Relaxed crystal structures

CoGaGe2 (Cmcm), relaxed in PBEsol:
{"group": "Cmcm", "cell": {"a": 3.662, "b": 8.517, "c": 7.543}, "sites": [["Co", "4c", 0, 0.2161, 0.25], ["Ga", "4c", 0, 0.9291, 0.25], ["Ge", "8f", 0, 0.3571, 0.5465]]}
